Relaxed structures from a DFT study of a free-standing (001) film of 6 cation layers cut from polar orthorhombic (Pca21) Hf0.5Zr0.5O2; polar axis c, Hf and Zr in alternate planes, 1×2 cell, with 2 × (OH⁻ added on the positive face and H⁺ added on the negative face), doped with 1 Si for Hf per 53 Å² cell

They can include metastable forms, forms that only their symmetry keeps from distorting, and reference structures, such as a clean host or a free molecule. Many lattices were held, and may come from another functional. Learned potentials proposed many of the starting structures, and made any amorphous part.

A film (4 H, 11 Hf, 50 O, 1 Si and 12 Zr atoms), relaxed in r2SCAN+rVV10:
78
Lattice="5.0381 0 0 -0.0032 10.4978 0 0 0 30.5" pbc="T T F"
H 1.376 1.957 7.014
O 2.001 1.318 7.388
O 2.568 4.248 7.441
H 3.336 4.859 7.395
O 4.569 6.059 8.065
O 0.497 8.678 8.162
O 0.172 3.273 8.296
O 4.267 0.649 8.658
Zr 3.427 2.506 8.679
Hf 1.06 0.005 8.791
Hf 1.072 4.978 8.754
Zr 3.936 7.777 8.857
O 2.241 6.557 9.723
O 2.645 9.254 9.753
O 2.062 1.37 10.001
O 2.567 3.932 9.987
O 0.27 4.7 10.666
O 4.561 7.278 10.673
O 0.322 9.889 10.721
O 4.394 2.149 10.802
Hf 3.583 0.298 11.122
Zr 1.37 8.126 11.134
Hf 3.504 5.431 11.206
Zr 1.181 2.843 11.286
O 2.213 6.663 12.376
O 2.688 9.299 12.359
O 2.193 1.389 12.483
O 2.612 4.068 12.495
O 4.55 0.691 13.098
O 4.537 5.938 13.082
O 0.376 8.543 13.114
O 0.313 3.329 13.19
Zr 3.59 2.469 13.726
Hf 1.234 5.129 13.747
Zr 3.63 7.757 13.677
Hf 1.262 10.36 13.69
O 2.222 6.532 14.933
O 2.644 9.179 14.927
O 2.207 1.268 15.003
O 2.638 3.916 15.012
O 4.553 2.002 15.633
O 0.294 4.637 15.599
O 4.521 7.246 15.606
O 0.271 9.869 15.555
Hf 3.605 0.232 16.232
Hf 3.591 5.434 16.233
Zr 1.232 8.093 16.169
Zr 1.257 2.851 16.283
O 2.206 6.639 17.433
O 2.61 9.299 17.435
O 2.247 1.415 17.546
O 2.663 4.079 17.544
O 4.617 0.692 18.111
O 0.3 3.383 18.142
O 4.626 6.002 18.11
O 0.304 8.593 18.107
Zr 3.54 7.717 18.583
Zr 3.63 2.51 18.8
Hf 1.284 10.336 18.765
Hf 1.328 5.156 18.868
O 2.863 9.207 19.915
O 2.527 3.764 20.032
O 2.279 6.717 19.992
O 2.291 1.158 20.073
O 0.23 4.735 20.61
O 4.721 1.868 20.654
O 0.392 9.612 20.731
Hf 3.649 0.099 21.218
Zr 1.333 2.804 21.288
Zr 1.692 8.128 21.421
Si 0.049 5.238 22.18
O 0.634 6.737 22.346
O 2.611 1.585 22.527
O 2.904 9.245 22.488
O 3.546 5.41 22.663
O 0.885 4.011 22.884
H 2.942 4.718 22.952
H 2.581 1.55 23.486

A film (4 H, 11 Hf, 50 O, 1 Si and 12 Zr atoms), relaxed in r2SCAN+rVV10:
78
Lattice="5.0381 0 0 -0.0032 10.4978 0 0 0 30.5" pbc="T T F"
H 1.372 1.963 7.008
O 2 1.322 7.375
O 2.57 4.25 7.427
H 3.338 4.86 7.381
O 4.571 6.061 8.051
O 0.501 8.678 8.149
O 0.174 3.275 8.279
O 4.268 0.649 8.638
Zr 3.429 2.507 8.665
Hf 1.074 4.979 8.739
Hf 1.061 0.007 8.777
Zr 3.939 7.779 8.844
O 2.243 6.558 9.709
O 2.648 9.255 9.742
O 2.064 1.37 9.988
O 2.568 3.933 9.973
O 0.271 4.701 10.652
O 4.563 7.278 10.66
O 0.323 9.89 10.706
O 4.396 2.149 10.785
Hf 3.583 0.299 11.11
Zr 1.372 8.127 11.121
Hf 3.505 5.432 11.191
Zr 1.183 2.844 11.272
O 2.689 9.301 12.348
O 2.215 6.665 12.363
O 2.195 1.39 12.471
O 2.613 4.069 12.48
O 4.553 0.692 13.083
O 4.538 5.94 13.068
O 0.377 8.545 13.101
O 0.314 3.331 13.174
Zr 3.592 2.47 13.713
Hf 1.236 5.131 13.732
Zr 3.631 7.759 13.665
Hf 1.263 10.361 13.678
O 2.223 6.534 14.92
O 2.644 9.181 14.917
O 2.208 1.269 14.993
O 2.639 3.918 14.995
O 0.27 9.871 15.542
O 4.554 2.001 15.618
O 0.295 4.639 15.583
O 4.522 7.248 15.592
Hf 3.605 0.235 16.222
Hf 3.593 5.436 16.217
Zr 1.231 8.096 16.157
Zr 1.258 2.852 16.269
O 2.205 6.642 17.419
O 2.608 9.303 17.426
O 2.246 1.418 17.541
O 2.664 4.079 17.525
O 4.616 0.694 18.104
O 0.292 3.388 18.116
O 4.623 6.007 18.094
O 0.302 8.598 18.097
Zr 3.537 7.721 18.571
Zr 3.632 2.51 18.797
Hf 1.328 5.153 18.841
Hf 1.285 10.343 18.759
O 2.851 9.203 19.909
O 2.505 3.754 20.003
O 2.268 6.717 19.979
O 2.298 1.155 20.073
O 0.229 4.745 20.578
O 4.74 1.866 20.66
O 0.379 9.601 20.724
Hf 3.642 0.095 21.214
Zr 1.341 2.827 21.313
Zr 1.669 8.114 21.403
Si 5.035 5.228 22.134
O 3.424 5.255 22.438
O 0.582 6.725 22.351
O 2.596 1.564 22.531
O 2.888 9.219 22.474
O 0.755 3.992 22.893
H 3.095 5.045 23.315
H 2.594 1.545 23.492

A film (4 H, 11 Hf, 50 O, 1 Si and 12 Zr atoms), relaxed in r2SCAN+rVV10:
78
Lattice="5.0381 0 0 -0.0032 10.4978 0 0 0 30.4" pbc="T T F"
H 1.531 1.911 6.985
O 2.186 1.263 7.293
O 2.803 4.176 7.397
H 3.568 4.791 7.351
O 4.787 5.997 7.943
O 0.392 3.206 8.144
O 0.788 8.549 8.187
O 4.502 0.54 8.328
Zr 3.667 2.391 8.55
Hf 1.266 4.899 8.66
Zr 4.139 7.705 8.75
Hf 1.263 10.439 8.692
O 2.456 6.468 9.64
O 2.895 9.181 9.715
O 2.325 1.256 9.901
O 2.776 3.829 9.952
O 4.675 1.994 10.524
O 0.435 4.607 10.539
O 4.764 7.193 10.553
O 0.526 9.849 10.64
Zr 1.557 8.056 11.002
Hf 3.786 0.241 11.097
Zr 1.389 2.739 11.148
Hf 3.671 5.355 11.128
O 2.398 6.634 12.287
O 2.848 9.252 12.315
O 2.428 1.387 12.406
O 2.777 4.038 12.597
O 0.415 3.21 12.906
O 4.764 5.94 12.851
O 4.779 0.712 13.002
O 0.5 8.508 13.028
Zr 3.792 7.655 13.548
Hf 1.449 10.311 13.561
Hf 1.2 4.939 13.698
Zr 3.793 2.501 13.801
O 2.626 1.007 14.82
O 4.652 4.344 14.942
O 2.259 6.276 14.925
O 2.766 8.945 14.884
O 2.126 3.581 15.391
O 4.662 7.051 15.468
O 0.427 9.777 15.46
O 4.99 1.857 15.583
Zr 1.328 7.984 16.047
Zr 3.771 0.104 16.137
Hf 3.595 5.341 16.219
Si 1.183 2.612 16.367
O 2.129 1.537 17.272
O 2.288 6.699 17.442
O 2.676 9.336 17.405
O 0.404 3.463 17.577
O 2.874 4.179 17.87
O 4.746 6.077 17.9
O 0.287 8.698 17.961
O 4.577 0.866 18.128
Zr 3.688 7.732 18.605
Hf 1.287 10.428 18.57
Hf 1.304 5.144 18.704
Zr 3.746 2.62 18.866
O 2.261 1.263 19.834
O 2.615 9.163 19.845
O 4.916 4.217 19.92
O 2.328 6.54 19.951
O 2.402 3.973 20.456
O 4.772 7.009 20.62
O 0.171 9.725 20.62
O 4.549 1.851 20.784
Hf 3.408 0.122 21.12
Hf 3.738 5.398 21.216
Zr 1.452 8.12 21.17
Zr 0.919 3.024 21.482
O 2.498 9.353 22.385
O 2.215 1.622 22.482
O 4.879 4.329 22.5
O 2.368 6.462 22.478
H 1.959 1.084 23.239
H 2.498 6.629 23.415

A film (4 H, 11 Hf, 50 O, 1 Si and 12 Zr atoms), relaxed in r2SCAN+rVV10:
78
Lattice="5.0381 0 0 -0.0032 10.4978 0 0 0 30.5" pbc="T T F"
H 1.445 1.913 7.016
O 2.091 1.264 7.338
O 2.695 4.177 7.44
H 3.464 4.789 7.404
O 4.678 5.979 8.039
O 0.651 8.562 8.127
O 0.282 3.204 8.23
O 4.388 0.547 8.461
Zr 3.548 2.4 8.622
Hf 1.18 4.894 8.726
Hf 1.165 10.416 8.715
Zr 4.06 7.708 8.819
O 2.357 6.468 9.712
O 2.768 9.163 9.742
O 2.191 1.247 9.955
O 2.67 3.824 9.995
O 4.535 2.019 10.634
O 0.368 4.604 10.627
O 4.678 7.18 10.627
O 0.405 9.788 10.623
Hf 3.693 0.208 11.1
Zr 1.471 8.055 11.094
Zr 1.272 2.727 11.233
Hf 3.606 5.347 11.168
O 2.296 6.581 12.371
O 2.778 9.238 12.357
O 2.335 1.338 12.45
O 2.748 3.995 12.575
O 4.736 0.675 12.979
O 0.375 3.261 13.043
O 4.65 5.89 12.967
O 0.435 8.501 13.053
Hf 1.277 5.046 13.643
Zr 3.743 7.661 13.65
Zr 3.691 2.367 13.73
Hf 1.399 10.277 13.686
O 2.629 0.966 14.876
O 2.681 8.916 14.927
O 2.269 6.287 14.99
O 2.276 3.609 15.305
O 5.016 4.451 15.276
O 4.965 1.934 15.499
O 4.651 7.117 15.515
O 0.415 9.801 15.553
Si 0.823 3.19 16.015
Zr 1.316 7.998 16.198
Zr 3.783 0.191 16.294
Hf 3.591 5.42 16.343
O 2.451 1.42 17.512
O 2.375 6.709 17.511
O 2.805 9.274 17.466
O 0.494 3.47 17.582
O 2.937 4.201 17.907
O 4.841 6.112 17.92
O 0.398 8.707 18.106
O 4.772 0.868 18.189
Hf 1.477 10.482 18.607
Zr 3.779 7.727 18.738
Hf 1.354 5.109 18.802
Zr 3.706 2.501 18.897
O 4.961 4.132 19.933
O 2.234 1.249 20.038
O 2.416 6.509 20.003
O 2.643 9.167 19.964
O 2.435 3.926 20.471
O 4.869 6.884 20.625
O 4.561 1.76 20.825
O 0.125 9.574 21.004
Hf 3.419 0.053 21.328
Hf 3.801 5.303 21.253
Zr 1.491 8.064 21.294
Zr 0.967 2.904 21.486
O 4.937 4.219 22.519
O 2.437 6.362 22.529
O 2.523 9.245 22.544
O 2.258 1.585 22.624
H 2.046 1.21 23.484
H 2.555 6.492 23.474

A film (4 H, 11 Hf, 50 O, 1 Si and 12 Zr atoms), relaxed in r2SCAN+rVV10:
78
Lattice="5.0381 0 0 -0.0032 10.4978 0 0 0 30" pbc="T T F"
H 1.366 1.73 6.979
O 2.009 1.075 7.299
H 3.368 4.59 7.331
O 2.598 3.98 7.378
O 4.597 5.771 7.94
O 0.533 8.386 8.047
O 0.188 2.999 8.169
O 4.294 0.365 8.489
Zr 3.455 2.22 8.585
Hf 1.086 4.689 8.665
Zr 3.959 7.492 8.723
Hf 1.082 10.221 8.667
O 2.266 6.26 9.639
O 2.677 8.963 9.642
O 2.088 1.061 9.93
O 2.571 3.63 9.929
O 4.595 6.969 10.519
O 4.431 1.86 10.627
O 0.277 4.393 10.574
O 0.336 9.605 10.565
Hf 3.625 0.02 11.026
Zr 1.384 7.843 11.001
Hf 3.525 5.149 11.113
Zr 1.188 2.537 11.206
O 2.695 9.047 12.249
O 2.233 6.397 12.315
O 2.238 1.146 12.453
O 2.651 3.78 12.47
O 4.639 0.485 12.921
O 4.589 5.68 12.907
O 0.321 8.295 12.853
O 0.305 3.028 13.093
Hf 1.281 10.03 13.544
Hf 1.24 4.852 13.649
Zr 3.663 7.46 13.56
Zr 3.594 2.202 13.687
O 2.357 8.606 14.732
O 2.591 0.611 14.92
O 2.217 6.066 15.011
O 2.563 3.457 15.096
O 5.014 9.521 15.224
O 0.103 4.369 15.289
O 4.562 6.942 15.396
Si 3.841 0.006 15.832
O 4.718 1.432 15.808
Zr 1.172 7.81 16.079
Hf 3.646 5.236 16.342
Zr 1.067 2.863 16.389
O 3.205 9.734 17.141
O 4.559 3.597 17.503
O 2.451 6.936 17.472
O 2.15 4.346 17.656
O 2.089 1.709 17.81
O 4.884 6.318 17.835
O 0.644 8.982 17.931
Zr 3.857 8.133 18.419
Hf 1.391 0.163 18.927
Zr 3.432 2.919 18.964
Hf 1.389 5.735 19.047
O 4.72 1.231 19.269
O 2.925 9.466 19.738
O 2.91 6.927 19.938
O 5.024 4.1 20.061
O 2.505 4.378 20.213
O 2.383 1.583 20.465
O 0.379 6.802 20.583
O 0.535 9.678 20.678
Hf 3.987 0.381 21.173
Zr 1.948 8.282 21.255
Hf 3.984 5.428 21.383
Zr 1.201 3.219 21.611
O 4.975 1.782 22.169
O 3.008 9.563 22.315
O 0.418 4.791 22.546
O 2.599 6.615 22.5
O 2.985 3.78 22.576
H 1.903 6.029 22.868
H 3.621 3.205 23.021

A film (4 H, 11 Hf, 50 O, 1 Si and 12 Zr atoms), relaxed in r2SCAN+rVV10:
78
Lattice="5.0381 0 0 -0.0032 10.4978 0 0 0 30.5" pbc="T T F"
H 1.524 1.885 6.985
O 2.168 1.294 7.402
O 2.634 4.332 7.502
H 3.39 4.947 7.492
O 0.216 3.408 8.275
O 4.585 6.248 8.516
O 4.528 0.684 8.622
Zr 3.537 2.501 8.672
O 0.374 8.509 8.82
Zr 1.201 10.37 8.826
Hf 1.154 5.041 8.856
Si 4.069 7.63 9.361
O 3.009 9 9.688
O 2.478 6.59 9.786
O 2.263 1.266 9.986
O 2.662 3.891 10.006
O 4.545 2.132 10.795
O 0.446 4.691 10.769
O 4.593 7.288 10.926
O 0.624 9.974 10.879
Zr 1.49 8.084 11.136
Hf 3.795 0.252 11.17
Zr 1.342 2.767 11.316
Hf 3.639 5.363 11.269
O 2.845 9.245 12.349
O 2.3 6.593 12.404
O 2.369 1.336 12.483
O 2.756 3.999 12.529
O 4.7 0.65 13.101
O 0.48 3.262 13.217
O 4.634 5.846 13.153
O 0.536 8.493 13.168
Zr 3.777 7.698 13.673
Hf 1.413 10.3 13.689
Zr 3.738 2.428 13.754
Hf 1.366 5.088 13.777
O 2.798 9.13 14.942
O 2.36 1.206 14.988
O 2.363 6.494 14.963
O 2.793 3.879 15.054
O 4.7 1.926 15.593
O 0.439 4.603 15.623
O 4.689 7.198 15.579
O 0.431 9.845 15.612
Zr 1.387 2.767 16.239
Hf 3.73 5.429 16.245
Zr 1.391 8.051 16.199
Hf 3.725 0.183 16.261
O 2.366 1.394 17.528
O 2.371 6.639 17.491
O 2.759 9.27 17.494
O 2.812 4.044 17.665
O 0.411 3.254 17.988
O 4.76 5.994 18.025
O 0.4 8.571 18.117
O 4.675 0.731 18.163
Hf 1.348 5.048 18.747
Zr 3.736 7.68 18.736
Hf 1.353 10.359 18.724
Zr 3.76 2.515 18.919
O 2.281 1.154 20.023
O 2.322 6.468 20.023
O 2.677 9.088 19.969
O 4.968 4.29 20.083
O 2.455 3.887 20.404
O 0.214 9.676 20.725
O 4.601 1.8 20.804
O 4.73 7.008 20.78
Hf 3.446 0.056 21.268
Hf 3.745 5.342 21.314
Zr 1.47 8.05 21.275
Zr 0.932 3.001 21.52
O 2.517 9.273 22.498
O 2.273 1.644 22.574
O 4.845 4.219 22.608
O 2.288 6.346 22.561
H 2.133 1.328 23.472
H 2.34 6.44 23.515
